Relaxed structures from a DFT study of the etch step *ReCl3 + *Cl → ReCl4(g) (the Re is an adatom, and takes Cl from the terrace) on Re(0001) with 5.7 Cl per nm² on its terrace

They can include metastable forms and reference structures, such as a clean host or a free molecule. Learned potentials proposed many of the starting structures, and made any amorphous part.

A slab (Cl9Re65), relaxed in r2SCAN+rVV10 with the first 32 atoms held:
74
Lattice="11.006 0 0 -5.503 9.5315 0 0 0 22.5" pbc="T T F"
Re 0 1.589 6
Re 2.752 1.589 6
Re 5.503 1.589 6
Re 8.255 1.589 6
Re -1.376 3.971 6
Re 1.376 3.971 6
Re 4.127 3.971 6
Re 6.879 3.971 6
Re -2.752 6.354 6
Re 0 6.354 6
Re 2.752 6.354 6
Re 5.503 6.354 6
Re -4.127 8.737 6
Re -1.376 8.737 6
Re 1.376 8.737 6
Re 4.127 8.737 6
Re 1.376 0.794 8.226
Re 4.127 0.794 8.226
Re 6.879 0.794 8.226
Re 9.63 0.794 8.226
Re 0 3.177 8.226
Re 2.752 3.177 8.226
Re 5.503 3.177 8.226
Re 8.255 3.177 8.226
Re -1.376 5.56 8.226
Re 1.376 5.56 8.226
Re 4.127 5.56 8.226
Re 6.879 5.56 8.226
Re -2.752 7.943 8.226
Re 0 7.943 8.226
Re 2.752 7.943 8.226
Re 5.503 7.943 8.226
Re 0.013 1.604 10.523
Re 2.777 1.572 10.488
Re 5.478 1.572 10.487
Re 8.242 1.604 10.523
Re 1.351 3.978 10.493
Re 6.903 3.978 10.492
Re 2.763 6.34 10.486
Re 5.492 6.34 10.486
Re -2.759 6.372 10.51
Re 0.008 6.372 10.51
Re -4.134 8.733 10.517
Re 1.382 8.733 10.517
Re 4.127 8.741 10.469
Re -1.376 3.953 10.582
Re 4.127 3.959 10.563
Re -1.376 8.736 10.595
Re 9.63 0.843 12.527
Re -1.376 5.594 12.51
Re 1.385 0.794 12.565
Re 6.869 0.793 12.566
Re 1.378 5.505 12.557
Re 6.877 5.504 12.557
Re 4.127 5.558 12.63
Re 2.79 7.933 12.563
Re 5.464 7.933 12.563
Re 4.126 0.827 12.663
Re 2.657 3.117 12.683
Re 5.6 3.116 12.683
Re -2.716 7.914 12.738
Re -0.035 7.915 12.738
Re -0.004 3.209 12.893
Re 8.259 3.209 12.893
Cl -4.303 8.776 14.534
Cl 1.551 8.775 14.534
Re 4.134 3.205 14.624
Cl 9.631 2.067 14.659
Cl -1.375 7.142 14.662
Cl 0.716 4.617 14.798
Cl 7.544 4.62 14.797
Cl 4.124 0.896 15.108
Cl 4.125 5.528 15.051
Cl 4.181 3.235 16.999

A slab (Cl9Re65), relaxed in r2SCAN+rVV10 with the first 32 atoms held:
74
Lattice="11.006 0 0 -5.503 9.5315 0 0 0 22.5" pbc="T T F"
Re 0 1.589 6
Re 2.752 1.589 6
Re 5.503 1.589 6
Re 8.255 1.589 6
Re -1.376 3.971 6
Re 1.376 3.971 6
Re 4.127 3.971 6
Re 6.879 3.971 6
Re -2.752 6.354 6
Re 0 6.354 6
Re 2.752 6.354 6
Re 5.503 6.354 6
Re -4.127 8.737 6
Re -1.376 8.737 6
Re 1.376 8.737 6
Re 4.127 8.737 6
Re 1.376 0.794 8.226
Re 4.127 0.794 8.226
Re 6.879 0.794 8.226
Re 9.63 0.794 8.226
Re 0 3.177 8.226
Re 2.752 3.177 8.226
Re 5.503 3.177 8.226
Re 8.255 3.177 8.226
Re -1.376 5.56 8.226
Re 1.376 5.56 8.226
Re 4.127 5.56 8.226
Re 6.879 5.56 8.226
Re -2.752 7.943 8.226
Re 0 7.943 8.226
Re 2.752 7.943 8.226
Re 5.503 7.943 8.226
Re 0.01 1.564 10.531
Re 5.474 1.574 10.464
Re 8.254 1.604 10.524
Re -1.397 3.959 10.525
Re 1.373 3.977 10.472
Re 4.127 3.963 10.538
Re 6.895 3.984 10.474
Re 2.767 6.341 10.51
Re 5.492 6.345 10.476
Re -2.741 6.369 10.48
Re 0.008 6.356 10.549
Re -4.132 8.734 10.538
Re -1.367 8.739 10.542
Re 1.365 8.71 10.542
Re 4.121 8.738 10.494
Re 2.758 1.57 10.59
Re 6.866 0.783 12.523
Re 0.013 3.171 12.52
Re 6.923 5.544 12.522
Re 9.586 0.809 12.595
Re -1.416 5.536 12.59
Re 1.404 5.528 12.579
Re 4.138 5.552 12.639
Re 2.813 7.934 12.601
Re 5.481 7.91 12.578
Re -2.735 7.961 12.57
Re 4.147 0.807 12.672
Re 5.662 3.125 12.656
Re 2.655 3.186 12.732
Re 1.346 0.834 12.769
Re -0.041 7.958 12.772
Re 8.304 3.159 12.984
Cl 1.491 8.849 14.53
Re 4.399 3.247 14.61
Cl 0.025 6.152 14.55
Cl -4.161 8.557 14.553
Cl 1.2 2.449 14.676
Cl 7.912 4.852 14.701
Cl 9.07 1.797 14.826
Cl 4.128 0.946 15.131
Cl 4.148 5.541 15.112
Cl 5.467 3.229 16.709

A slab (Cl9Re65), relaxed in r2SCAN+rVV10 with the first 32 atoms held:
74
Lattice="11.006 0 0 -5.503 9.5315 0 0 0 22.5" pbc="T T F"
Re 0 1.589 6
Re 2.752 1.589 6
Re 5.503 1.589 6
Re 8.255 1.589 6
Re -1.376 3.971 6
Re 1.376 3.971 6
Re 4.127 3.971 6
Re 6.879 3.971 6
Re -2.752 6.354 6
Re 0 6.354 6
Re 2.752 6.354 6
Re 5.503 6.354 6
Re -4.127 8.737 6
Re -1.376 8.737 6
Re 1.376 8.737 6
Re 4.127 8.737 6
Re 1.376 0.794 8.226
Re 4.127 0.794 8.226
Re 6.879 0.794 8.226
Re 9.63 0.794 8.226
Re 0 3.177 8.226
Re 2.752 3.177 8.226
Re 5.503 3.177 8.226
Re 8.255 3.177 8.226
Re -1.376 5.56 8.226
Re 1.376 5.56 8.226
Re 4.127 5.56 8.226
Re 6.879 5.56 8.226
Re -2.752 7.943 8.226
Re 0 7.943 8.226
Re 2.752 7.943 8.226
Re 5.503 7.943 8.226
Re 6.873 3.994 10.426
Re 0.003 1.577 10.519
Re 5.5 1.58 10.543
Re 8.253 1.58 10.535
Re -1.378 4.007 10.494
Re 1.387 3.986 10.471
Re 2.761 6.347 10.498
Re 5.494 6.341 10.492
Re -2.733 6.357 10.536
Re -0.012 6.351 10.526
Re -4.129 8.738 10.529
Re 4.128 8.731 10.508
Re -1.381 8.777 10.479
Re 2.758 1.587 10.586
Re 4.126 3.97 10.565
Re 1.388 8.752 10.551
Re -0.017 3.169 12.511
Re 8.296 3.17 12.529
Re -0.056 7.955 12.541
Re 9.639 0.78 12.602
Re 6.932 5.536 12.557
Re 1.329 5.573 12.57
Re 4.12 5.562 12.646
Re 2.775 7.888 12.605
Re 5.469 7.906 12.581
Re -2.693 7.957 12.565
Re 1.342 0.846 12.741
Re 4.144 0.818 12.67
Re 2.629 3.19 12.743
Re 5.635 3.2 12.674
Re 6.871 0.817 12.774
Re -1.37 5.549 13.014
Cl -4.149 8.592 14.508
Cl 1.321 8.58 14.521
Cl 8.403 1.745 14.582
Re 4.369 3.246 14.621
Cl 1.105 2.402 14.667
Cl -3.002 5.461 14.802
Cl 0.239 5.548 14.82
Cl 4.094 0.944 15.143
Cl 4.12 5.545 15.117
Cl 5.493 3.251 16.686

A slab (Cl9Re65, net moment 0.8 μB), relaxed in r2SCAN+rVV10 with the first 32 atoms held:
74
Lattice="11.006 0 0 -5.503 9.5315 0 0 0 22.5" pbc="T T F"
Re 0 1.589 6
Re 2.752 1.589 6
Re 5.503 1.589 6
Re 8.255 1.589 6
Re -1.376 3.971 6
Re 1.376 3.971 6
Re 4.127 3.971 6
Re 6.879 3.971 6
Re -2.752 6.354 6
Re 0 6.354 6
Re 2.752 6.354 6
Re 5.503 6.354 6
Re -4.127 8.737 6
Re -1.376 8.737 6
Re 1.376 8.737 6
Re 4.127 8.737 6
Re 1.376 0.794 8.226
Re 4.127 0.794 8.226
Re 6.879 0.794 8.226
Re 9.63 0.794 8.226
Re 0 3.177 8.226
Re 2.752 3.177 8.226
Re 5.503 3.177 8.226
Re 8.255 3.177 8.226
Re -1.376 5.56 8.226
Re 1.376 5.56 8.226
Re 4.127 5.56 8.226
Re 6.879 5.56 8.226
Re -2.752 7.943 8.226
Re 0 7.943 8.226
Re 2.752 7.943 8.226
Re 5.503 7.943 8.226
Re 0.011 1.563 10.531
Re 5.472 1.572 10.466
Re 8.252 1.604 10.526
Re -1.398 3.959 10.526
Re 1.373 3.975 10.475
Re 4.129 3.964 10.536
Re 6.896 3.986 10.474
Re 2.766 6.34 10.513
Re 5.493 6.345 10.478
Re -2.742 6.369 10.48
Re -4.131 8.733 10.539
Re -1.367 8.738 10.542
Re 1.365 8.71 10.543
Re 4.121 8.738 10.495
Re 2.759 1.569 10.586
Re 0.008 6.356 10.55
Re 6.868 0.783 12.526
Re 0.012 3.173 12.52
Re 6.923 5.544 12.524
Re 9.588 0.811 12.596
Re 5.658 3.123 12.639
Re -1.414 5.539 12.59
Re 1.403 5.528 12.581
Re 4.137 5.555 12.648
Re 2.814 7.935 12.603
Re 5.48 7.911 12.579
Re -2.736 7.959 12.571
Re 4.149 0.801 12.675
Re 2.66 3.184 12.706
Re 1.349 0.837 12.768
Re -0.039 7.955 12.773
Re 8.299 3.158 12.988
Cl 1.492 8.849 14.532
Re 4.411 3.254 14.624
Cl 0.024 6.152 14.555
Cl -4.159 8.561 14.551
Cl 1.217 2.454 14.667
Cl 7.908 4.851 14.703
Cl 9.078 1.802 14.827
Cl 4.131 0.953 15.134
Cl 4.148 5.546 15.118
Cl 5.501 3.232 16.706

A slab (Cl5Re64), relaxed in r2SCAN+rVV10 with the first 32 atoms held:
69
Lattice="11.006 0 0 -5.503 9.5315 0 0 0 22.5" pbc="T T F"
Re 0 1.589 6
Re 2.752 1.589 6
Re 5.503 1.589 6
Re 8.255 1.589 6
Re -1.376 3.971 6
Re 1.376 3.971 6
Re 4.127 3.971 6
Re 6.879 3.971 6
Re -2.752 6.354 6
Re 0 6.354 6
Re 2.752 6.354 6
Re 5.503 6.354 6
Re -4.127 8.737 6
Re -1.376 8.737 6
Re 1.376 8.737 6
Re 4.127 8.737 6
Re 1.376 0.794 8.226
Re 4.127 0.794 8.226
Re 6.879 0.794 8.226
Re 9.63 0.794 8.226
Re 0 3.177 8.226
Re 2.752 3.177 8.226
Re 5.503 3.177 8.226
Re 8.255 3.177 8.226
Re -1.376 5.56 8.226
Re 1.376 5.56 8.226
Re 4.127 5.56 8.226
Re 6.879 5.56 8.226
Re -2.752 7.943 8.226
Re 0 7.943 8.226
Re 2.752 7.943 8.226
Re 5.503 7.943 8.226
Re 0.007 1.587 10.535
Re 2.749 1.582 10.505
Re 5.501 1.592 10.495
Re 8.255 1.598 10.535
Re -1.383 3.966 10.532
Re 1.376 3.984 10.501
Re 4.131 3.966 10.501
Re -2.753 6.358 10.487
Re 2.75 6.356 10.531
Re 5.508 6.361 10.506
Re -1.362 8.726 10.531
Re 4.125 8.732 10.508
Re 6.871 3.973 10.554
Re 0.014 6.363 10.574
Re -4.126 8.742 10.553
Re 1.372 8.729 10.57
Re 4.137 0.808 12.57
Re 6.868 0.797 12.577
Re 9.63 0.817 12.596
Re 5.445 3.141 12.646
Re -0.006 3.153 12.604
Re 2.755 3.17 12.566
Re -1.392 5.567 12.566
Re 4.106 5.571 12.562
Re 6.884 5.573 12.597
Re -2.726 7.921 12.606
Re 5.457 7.914 12.637
Re 1.422 0.821 12.651
Re 8.317 3.151 12.726
Re 1.407 5.487 12.67
Re 2.827 7.946 12.656
Re -0.059 7.966 12.779
Cl -4.113 8.696 14.539
Cl 6.754 4.046 14.553
Cl -0.101 6.153 14.582
Cl 1.488 8.892 14.57
Cl -1.257 2.296 14.658

A slab (Cl9Re65, net moment 0.8 μB), relaxed in r2SCAN+rVV10 with the first 32 atoms held:
74
Lattice="11.006 0 0 -5.503 9.5315 0 0 0 22.5" pbc="T T F"
Re 0 1.589 6
Re 2.752 1.589 6
Re 5.503 1.589 6
Re 8.255 1.589 6
Re -1.376 3.971 6
Re 1.376 3.971 6
Re 4.127 3.971 6
Re 6.879 3.971 6
Re -2.752 6.354 6
Re 0 6.354 6
Re 2.752 6.354 6
Re 5.503 6.354 6
Re -4.127 8.737 6
Re -1.376 8.737 6
Re 1.376 8.737 6
Re 4.127 8.737 6
Re 1.376 0.794 8.226
Re 4.127 0.794 8.226
Re 6.879 0.794 8.226
Re 9.63 0.794 8.226
Re 0 3.177 8.226
Re 2.752 3.177 8.226
Re 5.503 3.177 8.226
Re 8.255 3.177 8.226
Re -1.376 5.56 8.226
Re 1.376 5.56 8.226
Re 4.127 5.56 8.226
Re 6.879 5.56 8.226
Re -2.752 7.943 8.226
Re 0 7.943 8.226
Re 2.752 7.943 8.226
Re 5.503 7.943 8.226
Re 0.009 1.594 10.504
Re 2.755 1.603 10.502
Re 5.497 1.594 10.459
Re 8.263 1.589 10.502
Re -1.368 3.983 10.55
Re 1.39 3.967 10.501
Re 6.872 3.997 10.52
Re 2.753 6.346 10.459
Re 5.522 6.335 10.52
Re -4.113 8.738 10.55
Re 1.372 8.735 10.513
Re 4.131 8.744 10.501
Re 4.127 3.971 10.566
Re -2.749 6.356 10.587
Re -0.01 6.351 10.557
Re -1.384 8.731 10.557
Re 4.151 0.828 12.54
Re 1.417 5.564 12.54
Re 1.35 0.85 12.613
Re 6.904 0.78 12.564
Re 9.596 0.775 12.609
Re 0.035 3.128 12.613
Re 8.255 3.179 12.556
Re 5.505 7.943 12.556
Re 2.752 7.972 12.563
Re 5.584 3.111 12.701
Re 2.721 3.159 12.67
Re -1.405 5.561 12.739
Re 6.883 5.562 12.686
Re 4.11 5.664 12.703
Re -2.765 7.917 12.739
Re 0.04 7.966 12.681
Cl 8.342 0.05 14.633
Cl -1.415 3.754 14.55
Cl 0.283 6.334 14.563
Cl -4.335 8.812 14.55
Cl -1.252 8.993 14.563
Re 4.789 4.352 14.739
Cl 6.007 2.372 15.151
Cl 2.806 3.208 15.245
Cl 3.683 6.398 15.15
Cl 6.781 5.504 15.264

A slab (Cl9Re65, net moment 0.9 μB), relaxed in r2SCAN+rVV10 with the first 32 atoms held:
74
Lattice="11.006 0 0 -5.503 9.5315 0 0 0 22.5" pbc="T T F"
Re 0 1.589 6
Re 2.752 1.589 6
Re 5.503 1.589 6
Re 8.255 1.589 6
Re -1.376 3.971 6
Re 1.376 3.971 6
Re 4.127 3.971 6
Re 6.879 3.971 6
Re -2.752 6.354 6
Re 0 6.354 6
Re 2.752 6.354 6
Re 5.503 6.354 6
Re -4.127 8.737 6
Re -1.376 8.737 6
Re 1.376 8.737 6
Re 4.127 8.737 6
Re 1.376 0.794 8.226
Re 4.127 0.794 8.226
Re 6.879 0.794 8.226
Re 9.63 0.794 8.226
Re 0 3.177 8.226
Re 2.752 3.177 8.226
Re 5.503 3.177 8.226
Re 8.255 3.177 8.226
Re -1.376 5.56 8.226
Re 1.376 5.56 8.226
Re 4.127 5.56 8.226
Re 6.879 5.56 8.226
Re -2.752 7.943 8.226
Re 0 7.943 8.226
Re 2.752 7.943 8.226
Re 5.503 7.943 8.226
Re 2.76 1.609 10.49
Re 5.503 1.601 10.456
Re 8.275 1.581 10.541
Re -1.373 3.981 10.49
Re 1.398 3.968 10.49
Re 6.87 3.986 10.529
Re -2.763 6.348 10.514
Re 2.762 6.348 10.457
Re 5.511 6.339 10.529
Re -0.003 6.366 10.547
Re -4.117 8.735 10.49
Re -1.367 8.729 10.547
Re 1.366 8.731 10.506
Re 4.131 8.759 10.541
Re -0.003 1.587 10.565
Re 4.129 3.972 10.592
Re 4.113 0.797 12.539
Re 6.892 0.773 12.547
Re 1.371 5.546 12.539
Re 2.74 7.966 12.547
Re 1.384 0.79 12.578
Re 0 3.186 12.578
Re 8.314 3.189 12.556
Re -1.391 5.543 12.586
Re -2.774 7.939 12.586
Re 5.543 7.988 12.556
Re 5.609 3.067 12.709
Re 2.726 3.162 12.681
Re 6.902 5.573 12.683
Re 4.085 5.707 12.709
Re 0.027 7.959 12.773
Re 9.618 0.787 13.056
Cl 0.103 6.171 14.577
Cl -1.482 8.918 14.577
Cl -1.326 2.691 14.693
Re 4.811 4.365 14.725
Cl -5.211 9.42 14.694
Cl 2.505 9.389 14.698
Cl 6.012 2.395 15.186
Cl 2.821 3.219 15.223
Cl 6.826 5.531 15.216
Cl 3.705 6.391 15.182

A slab (Cl9Re65, net moment 1 μB), relaxed in r2SCAN+rVV10 with the first 32 atoms held:
74
Lattice="11.006 0 0 -5.503 9.5315 0 0 0 22.5" pbc="T T F"
Re 0 1.589 6
Re 2.752 1.589 6
Re 5.503 1.589 6
Re 8.255 1.589 6
Re -1.376 3.971 6
Re 1.376 3.971 6
Re 4.127 3.971 6
Re 6.879 3.971 6
Re -2.752 6.354 6
Re 0 6.354 6
Re 2.752 6.354 6
Re 5.503 6.354 6
Re -4.127 8.737 6
Re -1.376 8.737 6
Re 1.376 8.737 6
Re 4.127 8.737 6
Re 1.376 0.794 8.226
Re 4.127 0.794 8.226
Re 6.879 0.794 8.226
Re 9.63 0.794 8.226
Re 0 3.177 8.226
Re 2.752 3.177 8.226
Re 5.503 3.177 8.226
Re 8.255 3.177 8.226
Re -1.376 5.56 8.226
Re 1.376 5.56 8.226
Re 4.127 5.56 8.226
Re 6.879 5.56 8.226
Re -2.752 7.943 8.226
Re 0 7.943 8.226
Re 2.752 7.943 8.226
Re 5.503 7.943 8.226
Re 2.745 6.359 10.437
Re -0.009 1.59 10.546
Re 2.752 1.604 10.486
Re 5.505 1.613 10.476
Re 8.271 1.585 10.518
Re -1.372 3.994 10.538
Re 1.387 3.968 10.504
Re 6.868 3.984 10.518
Re 5.518 6.344 10.508
Re -4.121 8.736 10.492
Re -1.376 8.736 10.534
Re 1.364 8.733 10.504
Re 4.125 3.974 10.587
Re -2.75 6.345 10.558
Re -0.011 6.365 10.577
Re 4.13 8.748 10.566
Re 4.109 0.807 12.549
Re 6.913 0.769 12.53
Re 1.354 0.79 12.559
Re 0.003 3.168 12.603
Re 8.275 3.169 12.563
Re 1.423 5.571 12.552
Re 4.082 5.632 12.649
Re -2.773 7.938 12.592
Re 2.751 7.941 12.581
Re 5.542 7.955 12.58
Re 5.583 3.086 12.661
Re 2.704 3.153 12.683
Re -1.418 5.526 12.734
Re 6.871 5.585 12.682
Re 0.024 7.984 12.716
Re 9.616 0.756 12.894
Cl -1.471 3.782 14.626
Cl 0.287 6.365 14.557
Cl -1.496 8.942 14.576
Cl 8.044 0.031 14.663
Cl 0.222 0.101 14.673
Re 4.585 4.716 14.827
Cl 5.798 2.713 15.074
Cl 2.668 3.363 15.189
Cl 6.692 5.767 15.195
Cl 3.63 6.342 16.102
